Relaxed structures from a DFT study of acetylacetone (enol) adsorbed on bare MgO(100)

They can include metastable forms and reference structures, such as a clean host or a free molecule. Learned potentials proposed many of the starting structures, and made any amorphous part.

A slab (C5H8Mg48O50), relaxed in r2SCAN+rVV10 with the first 32 atoms held:
111
Lattice="11.8655 0 0 0 11.8655 0 0 0 25" pbc="T T F"
O 1.464 1.476 5
O 4.431 1.476 5
O 7.397 1.476 5
O 10.364 1.476 5
Mg 2.948 2.96 5.04
Mg 5.915 2.96 5.04
Mg 8.881 2.96 5.04
Mg 11.847 2.96 5.04
O 1.464 4.442 5
O 4.431 4.442 5
O 7.397 4.442 5
O 10.364 4.442 5
Mg 2.948 5.926 5.04
Mg 5.915 5.926 5.04
Mg 8.881 5.926 5.04
Mg 11.847 5.926 5.04
O 1.464 7.408 5
O 4.431 7.408 5
O 7.397 7.408 5
O 10.364 7.408 5
Mg 2.948 8.892 5.04
Mg 5.915 8.892 5.04
Mg 8.881 8.892 5.04
Mg 11.847 8.892 5.04
O 1.464 10.375 5
O 4.431 10.375 5
O 7.397 10.375 5
O 10.364 10.375 5
Mg 2.948 11.859 5.04
Mg 5.915 11.859 5.04
Mg 8.881 11.859 5.04
Mg 11.847 11.859 5.04
Mg 1.472 1.47 7.125
Mg 4.427 1.47 7.125
Mg 7.395 1.476 7.118
Mg 10.363 1.476 7.116
O 2.945 2.963 7.12
O 5.918 2.962 7.117
O 8.882 2.96 7.12
O 11.845 2.961 7.119
Mg 1.466 4.441 7.116
Mg 4.433 4.441 7.116
Mg 7.396 4.442 7.118
Mg 10.362 4.442 7.116
O 2.945 5.924 7.12
O 5.917 5.923 7.117
O 8.882 5.926 7.121
O 11.846 5.925 7.121
Mg 1.468 7.413 7.122
Mg 4.431 7.412 7.121
Mg 7.396 7.409 7.118
Mg 10.363 7.409 7.117
O 2.946 8.887 7.131
O 5.918 8.891 7.118
O 8.882 8.891 7.12
O 11.844 8.889 7.118
Mg 1.478 10.379 7.134
Mg 4.422 10.379 7.135
Mg 7.394 10.376 7.118
Mg 10.363 10.375 7.114
O 2.947 11.862 7.134
O 5.918 11.859 7.119
O 8.882 11.859 7.119
O 11.843 11.861 7.117
O 4.443 1.492 9.223
O 7.402 1.477 9.242
O 10.363 1.476 9.246
Mg 2.955 2.959 9.194
Mg 5.913 2.958 9.195
Mg 8.878 2.958 9.197
Mg 11.843 2.963 9.185
O 1.464 4.444 9.248
O 4.431 4.443 9.241
O 7.398 4.443 9.242
O 10.363 4.443 9.243
Mg 2.955 5.921 9.19
Mg 5.914 5.926 9.194
Mg 8.878 5.926 9.197
Mg 11.843 5.921 9.188
O 4.439 7.395 9.226
O 7.401 7.408 9.242
O 10.364 7.409 9.247
Mg 2.957 8.881 9.249
Mg 5.914 8.89 9.195
Mg 8.878 8.893 9.196
Mg 11.842 8.9 9.183
O 1.446 10.372 9.23
O 4.449 10.371 9.238
O 7.402 10.375 9.242
O 10.359 10.376 9.241
Mg 5.912 11.86 9.197
Mg 8.878 11.858 9.196
Mg 11.844 11.853 9.18
Mg 2.959 0.008 9.301
O 1.45 1.491 9.251
O 1.456 7.398 9.261
H 3.314 10.211 11.415
O 2.981 11.683 11.537
H 1.242 7.387 11.645
O 3.074 9.218 11.56
H 1.053 1.566 11.654
C 1.985 9.222 12.309
C 1.95 11.645 12.268
C 1.284 1.071 12.605
C 1.449 7.877 12.607
C 1.419 10.406 12.719
H 1.995 1.714 13.128
H 2.21 7.278 13.112
H 0.385 0.946 13.205
H 0.548 7.923 13.213
H 0.534 10.387 13.336

A slab (C5H8Mg48O50), relaxed in r2SCAN+rVV10 with the first 32 atoms held:
111
Lattice="11.8655 0 0 0 11.8655 0 0 0 25" pbc="T T F"
O 1.464 1.476 5
O 4.431 1.476 5
O 7.397 1.476 5
O 10.364 1.476 5
Mg 2.948 2.96 5.04
Mg 5.915 2.96 5.04
Mg 8.881 2.96 5.04
Mg 11.847 2.96 5.04
O 1.464 4.442 5
O 4.431 4.442 5
O 7.397 4.442 5
O 10.364 4.442 5
Mg 2.948 5.926 5.04
Mg 5.915 5.926 5.04
Mg 8.881 5.926 5.04
Mg 11.847 5.926 5.04
O 1.464 7.408 5
O 4.431 7.408 5
O 7.397 7.408 5
O 10.364 7.408 5
Mg 2.948 8.892 5.04
Mg 5.915 8.892 5.04
Mg 8.881 8.892 5.04
Mg 11.847 8.892 5.04
O 1.464 10.375 5
O 4.431 10.375 5
O 7.397 10.375 5
O 10.364 10.375 5
Mg 2.948 11.859 5.04
Mg 5.915 11.859 5.04
Mg 8.881 11.859 5.04
Mg 11.847 11.859 5.04
Mg 1.461 1.48 7.122
Mg 4.432 1.476 7.116
Mg 7.399 1.477 7.118
Mg 10.365 1.48 7.122
O 2.951 2.955 7.118
O 5.914 2.958 7.12
O 8.878 2.959 7.12
O 11.848 2.954 7.131
Mg 1.451 4.445 7.133
Mg 4.433 4.442 7.113
Mg 7.401 4.443 7.119
Mg 10.373 4.447 7.136
O 2.953 5.927 7.114
O 5.913 5.926 7.12
O 8.877 5.926 7.12
O 11.847 5.928 7.132
Mg 1.457 7.403 7.124
Mg 4.432 7.409 7.116
Mg 7.4 7.408 7.119
Mg 10.368 7.402 7.126
O 2.95 8.894 7.118
O 5.913 8.892 7.121
O 8.877 8.894 7.117
O 11.848 8.896 7.118
Mg 1.463 10.374 7.116
Mg 4.433 10.374 7.116
Mg 7.398 10.375 7.118
Mg 10.362 10.374 7.116
O 2.948 11.858 7.121
O 5.913 11.858 7.121
O 8.878 11.857 7.117
O 11.85 11.857 7.12
O 4.431 1.476 9.247
O 7.394 1.475 9.242
O 10.356 1.462 9.228
Mg 11.838 2.949 9.249
Mg 2.953 2.967 9.183
Mg 5.917 2.96 9.197
Mg 8.882 2.958 9.197
O 1.485 4.439 9.226
O 4.436 4.443 9.241
O 7.394 4.442 9.243
O 10.349 4.441 9.244
Mg 2.948 5.92 9.173
Mg 5.917 5.925 9.197
Mg 8.884 5.928 9.199
O 1.48 7.421 9.237
O 7.393 7.409 9.242
O 10.352 7.424 9.225
Mg 2.947 8.892 9.189
Mg 5.916 8.891 9.198
Mg 8.882 8.891 9.195
Mg 11.843 8.889 9.193
O 1.464 10.377 9.248
O 4.431 10.374 9.244
O 7.396 10.375 9.242
O 10.363 10.375 9.241
Mg 2.952 11.853 9.188
Mg 5.917 11.859 9.197
Mg 8.881 11.858 9.195
Mg 11.839 11.853 9.19
O 1.473 1.465 9.261
Mg 11.843 5.945 9.298
O 4.43 7.407 9.252
H 11.506 4.284 11.416
O 0.034 5.782 11.542
H 1.654 1.421 11.638
O 11.73 3.297 11.563
H 2.693 7.039 11.931
C 1.074 5.705 12.248
C 0.967 3.279 12.299
H 1.195 7.825 12.435
C 1.465 1.92 12.599
C 1.824 6.952 12.593
C 1.572 4.446 12.69
H 0.691 1.344 13.112
H 2.371 1.944 13.199
H 2.465 4.401 13.296
H 2.197 6.918 13.617

A slab (C5H8Mg48O50), relaxed in r2SCAN+rVV10 with the first 32 atoms held:
111
Lattice="11.8655 0 0 0 11.8655 0 0 0 25" pbc="T T F"
O 1.464 1.476 5
O 4.431 1.476 5
O 7.397 1.476 5
O 10.364 1.476 5
Mg 2.948 2.96 5.04
Mg 5.915 2.96 5.04
Mg 8.881 2.96 5.04
Mg 11.847 2.96 5.04
O 1.464 4.442 5
O 4.431 4.442 5
O 7.397 4.442 5
O 10.364 4.442 5
Mg 2.948 5.926 5.04
Mg 5.915 5.926 5.04
Mg 8.881 5.926 5.04
Mg 11.847 5.926 5.04
O 1.464 7.408 5
O 4.431 7.408 5
O 7.397 7.408 5
O 10.364 7.408 5
Mg 2.948 8.892 5.04
Mg 5.915 8.892 5.04
Mg 8.881 8.892 5.04
Mg 11.847 8.892 5.04
O 1.464 10.375 5
O 4.431 10.375 5
O 7.397 10.375 5
O 10.364 10.375 5
Mg 2.948 11.859 5.04
Mg 5.915 11.859 5.04
Mg 8.881 11.859 5.04
Mg 11.847 11.859 5.04
Mg 1.465 1.477 7.119
Mg 4.431 1.48 7.118
Mg 7.397 1.478 7.118
Mg 10.364 1.477 7.118
O 2.948 2.96 7.121
O 5.914 2.956 7.123
O 8.883 2.955 7.118
O 11.849 2.958 7.12
Mg 1.466 4.442 7.118
Mg 4.441 4.45 7.129
Mg 7.391 4.448 7.126
Mg 10.364 4.441 7.116
O 2.945 5.926 7.119
O 5.913 5.923 7.131
O 8.887 5.923 7.114
O 11.849 5.926 7.12
Mg 1.464 7.409 7.117
Mg 4.441 7.401 7.127
Mg 7.392 7.403 7.127
Mg 10.361 7.411 7.12
O 2.945 8.894 7.117
O 5.912 8.898 7.12
O 8.883 8.896 7.123
O 11.847 8.893 7.122
Mg 1.462 10.376 7.117
Mg 4.43 10.376 7.114
Mg 7.399 10.371 7.121
Mg 10.361 10.372 7.121
O 2.946 11.86 7.12
O 5.915 11.859 7.12
O 8.88 11.858 7.121
O 11.846 11.858 7.122
O 1.464 1.477 9.243
O 4.431 1.476 9.244
O 7.398 1.471 9.247
O 10.365 1.476 9.242
Mg 2.949 2.961 9.197
Mg 5.918 2.963 9.203
Mg 8.881 2.96 9.197
Mg 11.847 2.96 9.198
O 1.465 4.444 9.244
O 4.423 4.437 9.25
O 7.413 4.43 9.23
O 10.369 4.44 9.238
Mg 2.948 5.927 9.185
Mg 8.886 5.917 9.18
Mg 11.846 5.925 9.198
O 1.465 7.411 9.249
O 4.416 7.421 9.235
O 7.41 7.413 9.208
O 10.367 7.405 9.242
Mg 2.945 8.898 9.183
Mg 5.904 8.894 9.191
Mg 8.879 8.886 9.225
Mg 11.843 8.891 9.2
O 1.463 10.376 9.244
O 4.426 10.382 9.239
O 10.362 10.377 9.248
Mg 2.947 11.861 9.196
Mg 5.909 11.863 9.19
Mg 8.884 11.861 9.19
Mg 11.846 11.859 9.199
Mg 5.931 5.915 9.315
O 7.392 10.381 9.256
O 6.125 6.326 11.535
H 7.45 7.375 11.546
H 3.755 5.582 11.748
H 7.481 10.866 11.793
H 3.088 7.245 11.893
O 7.832 8.237 11.893
C 5.237 7.09 11.985
C 3.86 6.553 12.234
C 5.525 8.448 12.335
C 6.802 8.954 12.303
H 4.726 9.085 12.687
C 7.153 10.339 12.696
H 6.307 10.862 13.135
H 3.723 6.415 13.312
H 7.991 10.329 13.395

A slab (C5H8Mg48O50), relaxed in r2SCAN+rVV10 with the first 32 atoms held:
111
Lattice="11.8655 0 0 0 11.8655 0 0 0 25" pbc="T T F"
O 1.464 1.476 5
O 4.431 1.476 5
O 7.397 1.476 5
O 10.364 1.476 5
Mg 2.948 2.96 5.04
Mg 5.915 2.96 5.04
Mg 8.881 2.96 5.04
Mg 11.847 2.96 5.04
O 1.464 4.442 5
O 4.431 4.442 5
O 7.397 4.442 5
O 10.364 4.442 5
Mg 2.948 5.926 5.04
Mg 5.915 5.926 5.04
Mg 8.881 5.926 5.04
Mg 11.847 5.926 5.04
O 1.464 7.408 5
O 4.431 7.408 5
O 7.397 7.408 5
O 10.364 7.408 5
Mg 2.948 8.892 5.04
Mg 5.915 8.892 5.04
Mg 8.881 8.892 5.04
Mg 11.847 8.892 5.04
O 1.464 10.375 5
O 4.431 10.375 5
O 7.397 10.375 5
O 10.364 10.375 5
Mg 2.948 11.859 5.04
Mg 5.915 11.859 5.04
Mg 8.881 11.859 5.04
Mg 11.847 11.859 5.04
Mg 1.466 1.476 7.114
Mg 4.435 1.476 7.118
Mg 7.407 1.473 7.136
Mg 10.351 1.472 7.134
O 2.947 2.96 7.12
O 5.912 2.96 7.119
O 8.882 2.964 7.131
O 11.85 2.963 7.118
Mg 1.466 4.442 7.116
Mg 4.433 4.442 7.118
Mg 7.399 4.438 7.122
Mg 10.36 4.438 7.122
O 2.947 5.925 7.12
O 5.912 5.927 7.118
O 8.884 5.927 7.12
O 11.848 5.926 7.12
Mg 1.467 7.409 7.115
Mg 4.433 7.409 7.117
Mg 7.396 7.41 7.116
Mg 10.363 7.409 7.116
O 2.947 8.891 7.12
O 5.911 8.889 7.116
O 8.883 8.888 7.119
O 11.849 8.89 7.118
Mg 1.466 10.375 7.115
Mg 4.434 10.376 7.118
Mg 7.401 10.381 7.125
Mg 10.357 10.382 7.125
O 2.947 11.858 7.119
O 5.911 11.858 7.119
O 8.882 11.855 7.134
O 11.851 11.856 7.117
O 1.471 1.476 9.241
O 4.428 1.476 9.242
O 7.381 1.48 9.241
O 10.384 1.478 9.227
Mg 2.952 2.958 9.196
Mg 5.915 2.96 9.196
Mg 11.854 2.951 9.181
O 1.465 4.442 9.247
O 4.429 4.443 9.242
O 7.391 4.456 9.229
Mg 2.951 5.925 9.197
Mg 5.915 5.925 9.195
Mg 8.874 5.929 9.191
Mg 11.852 5.93 9.187
O 1.466 7.408 9.242
O 4.431 7.408 9.242
O 7.398 7.408 9.241
O 10.365 7.407 9.247
Mg 2.951 8.893 9.197
Mg 5.915 8.893 9.194
Mg 8.874 8.892 9.193
Mg 11.852 8.888 9.184
O 1.465 10.375 9.245
O 4.427 10.374 9.241
O 7.386 10.359 9.223
O 10.379 10.36 9.25
Mg 2.951 11.859 9.196
Mg 5.917 11.856 9.198
Mg 11.851 11.864 9.18
Mg 8.874 2.969 9.252
O 10.374 4.453 9.26
Mg 8.869 11.843 9.3
H 8.546 1.63 11.43
O 8.857 0.153 11.542
O 8.803 2.62 11.572
H 10.65 4.428 11.619
H 10.76 10.239 11.631
C 9.901 0.172 12.255
C 9.91 2.596 12.295
C 10.478 3.93 12.583
C 10.546 10.734 12.586
C 10.464 1.401 12.691
H 9.748 4.534 13.126
H 9.829 10.103 13.115
H 11.402 3.864 13.151
H 11.453 10.843 13.176
H 11.363 1.405 13.289

A slab (C5H8Mg48O50), relaxed in r2SCAN+rVV10 with the first 32 atoms held:
111
Lattice="11.8655 0 0 0 11.8655 0 0 0 25" pbc="T T F"
O 1.464 1.476 5
O 4.431 1.476 5
O 7.397 1.476 5
O 10.364 1.476 5
Mg 2.948 2.96 5.04
Mg 5.915 2.96 5.04
Mg 8.881 2.96 5.04
Mg 11.847 2.96 5.04
O 1.464 4.442 5
O 4.431 4.442 5
O 7.397 4.442 5
O 10.364 4.442 5
Mg 2.948 5.926 5.04
Mg 5.915 5.926 5.04
Mg 8.881 5.926 5.04
Mg 11.847 5.926 5.04
O 1.464 7.408 5
O 4.431 7.408 5
O 7.397 7.408 5
O 10.364 7.408 5
Mg 2.948 8.892 5.04
Mg 5.915 8.892 5.04
Mg 8.881 8.892 5.04
Mg 11.847 8.892 5.04
O 1.464 10.375 5
O 4.431 10.375 5
O 7.397 10.375 5
O 10.364 10.375 5
Mg 2.948 11.859 5.04
Mg 5.915 11.859 5.04
Mg 8.881 11.859 5.04
Mg 11.847 11.859 5.04
O 2.941 0 7.144
Mg 1.464 1.476 7.092
Mg 4.423 1.468 7.134
Mg 7.398 1.477 7.113
Mg 10.37 1.486 7.133
O 2.943 2.955 7.132
O 5.916 2.963 7.115
O 8.88 2.96 7.121
O 11.854 2.952 7.144
Mg 1.455 4.434 7.135
Mg 7.402 4.445 7.117
Mg 10.37 4.436 7.127
Mg 4.439 4.451 7.107
O 2.951 5.928 7.114
O 5.918 5.929 7.115
O 8.88 5.926 7.118
O 11.846 5.926 7.12
Mg 1.465 7.409 7.114
Mg 4.433 7.413 7.117
Mg 7.398 7.409 7.115
Mg 10.362 7.406 7.117
O 2.948 8.892 7.121
O 5.915 8.892 7.118
O 8.877 8.889 7.115
O 11.845 8.89 7.116
Mg 1.474 10.383 7.133
Mg 4.425 10.381 7.126
Mg 7.395 10.373 7.116
Mg 10.355 10.367 7.107
O 5.914 11.858 7.12
O 8.878 11.856 7.115
O 11.85 11.861 7.126
O 1.452 1.478 9.215
O 4.44 1.498 9.229
O 7.395 1.476 9.239
O 10.354 1.455 9.227
Mg 3.019 3.036 9.195
Mg 5.929 2.965 9.19
Mg 8.873 2.956 9.201
O 7.398 4.443 9.237
O 1.487 4.457 9.229
O 4.452 4.465 9.226
O 10.345 4.462 9.241
Mg 2.953 5.942 9.19
Mg 5.92 5.931 9.196
Mg 8.879 5.927 9.199
Mg 11.847 5.934 9.192
O 1.464 7.409 9.239
O 4.431 7.41 9.237
O 7.398 7.409 9.239
O 10.364 7.409 9.237
Mg 2.944 8.885 9.201
Mg 5.917 8.89 9.199
Mg 8.876 8.887 9.196
Mg 11.845 8.88 9.196
O 1.445 10.372 9.229
O 4.451 10.357 9.243
O 7.397 10.375 9.236
O 10.344 10.356 9.228
Mg 11.771 11.788 9.181
Mg 5.924 11.859 9.191
Mg 8.867 11.857 9.195
Mg 11.777 3.017 9.373
Mg 3.011 11.788 9.364
H 1.465 1.415 10.2
O 2.527 0.511 11.345
O 0.444 2.585 11.358
H 5.152 1.085 11.86
H 1.089 5.224 11.873
C 3.072 1.343 12.131
C 1.277 3.133 12.134
C 2.526 2.587 12.505
C 4.427 0.971 12.674
C 0.915 4.494 12.672
H 11.718 4.519 12.914
H 4.425 11.786 12.964
H 3.116 3.177 13.194
H 4.743 1.591 13.51
H 1.506 4.786 13.539

A slab (C5H8Mg48O50), relaxed in r2SCAN+rVV10 with the first 32 atoms held:
111
Lattice="11.8655 0 0 0 11.8655 0 0 0 25" pbc="T T F"
O 1.464 1.476 5
O 4.431 1.476 5
O 7.397 1.476 5
O 10.364 1.476 5
Mg 2.948 2.96 5.04
Mg 5.915 2.96 5.04
Mg 8.881 2.96 5.04
Mg 11.847 2.96 5.04
O 1.464 4.442 5
O 4.431 4.442 5
O 7.397 4.442 5
O 10.364 4.442 5
Mg 2.948 5.926 5.04
Mg 5.915 5.926 5.04
Mg 8.881 5.926 5.04
Mg 11.847 5.926 5.04
O 1.464 7.408 5
O 4.431 7.408 5
O 7.397 7.408 5
O 10.364 7.408 5
Mg 2.948 8.892 5.04
Mg 5.915 8.892 5.04
Mg 8.881 8.892 5.04
Mg 11.847 8.892 5.04
O 1.464 10.375 5
O 4.431 10.375 5
O 7.397 10.375 5
O 10.364 10.375 5
Mg 2.948 11.859 5.04
Mg 5.915 11.859 5.04
Mg 8.881 11.859 5.04
Mg 11.847 11.859 5.04
O 11.854 0 7.144
Mg 1.465 1.476 7.092
Mg 4.424 1.486 7.133
Mg 7.397 1.476 7.113
Mg 10.372 1.467 7.134
O 2.941 2.952 7.144
O 5.914 2.96 7.122
O 8.879 2.963 7.114
O 11.851 2.955 7.132
Mg 1.474 4.434 7.134
Mg 4.426 4.436 7.127
Mg 7.393 4.445 7.117
Mg 10.355 4.451 7.107
O 2.948 5.925 7.119
O 5.914 5.926 7.118
O 8.877 5.929 7.115
O 11.844 5.927 7.115
Mg 1.464 7.409 7.113
Mg 4.433 7.406 7.116
Mg 7.397 7.409 7.115
Mg 10.362 7.413 7.117
O 2.95 8.89 7.116
O 5.918 8.889 7.115
O 8.88 8.892 7.118
O 11.846 8.891 7.121
Mg 1.455 10.382 7.133
Mg 4.44 10.366 7.106
Mg 7.4 10.373 7.116
Mg 10.371 10.381 7.127
O 2.945 11.861 7.126
O 5.916 11.856 7.116
O 8.88 11.858 7.119
O 1.468 1.469 9.216
O 4.436 1.456 9.228
O 7.398 1.476 9.239
O 10.352 1.498 9.229
Mg 5.921 2.955 9.202
Mg 8.865 2.964 9.19
Mg 11.773 3.033 9.195
O 7.396 4.443 9.237
O 1.443 4.454 9.229
O 4.449 4.462 9.243
O 10.342 4.464 9.227
Mg 2.948 5.935 9.191
Mg 5.916 5.928 9.199
Mg 8.875 5.931 9.196
Mg 11.842 5.941 9.19
O 1.465 7.407 9.239
O 4.431 7.409 9.236
O 7.397 7.409 9.239
O 10.363 7.41 9.237
Mg 2.949 8.879 9.196
Mg 5.919 8.887 9.196
Mg 8.879 8.89 9.199
Mg 11.851 8.884 9.201
O 1.485 10.368 9.227
O 4.451 10.356 9.228
O 7.397 10.375 9.236
O 10.344 10.356 9.242
Mg 3.021 11.784 9.18
Mg 5.927 11.857 9.196
Mg 8.871 11.859 9.191
Mg 3.018 3.02 9.369
Mg 11.787 11.788 9.37
H 1.504 1.452 10.201
O 0.373 0.475 11.354
O 2.447 2.556 11.352
H 9.599 1.115 11.855
H 1.866 5.184 11.861
C 11.687 1.31 12.127
C 1.614 3.103 12.132
C 0.366 2.558 12.5
C 10.324 0.95 12.66
C 1.982 4.46 12.675
H 10.3 11.754 12.91
H 3.033 4.46 12.965
H 11.637 3.148 13.185
H 10.025 1.546 13.52
H 1.361 4.774 13.512
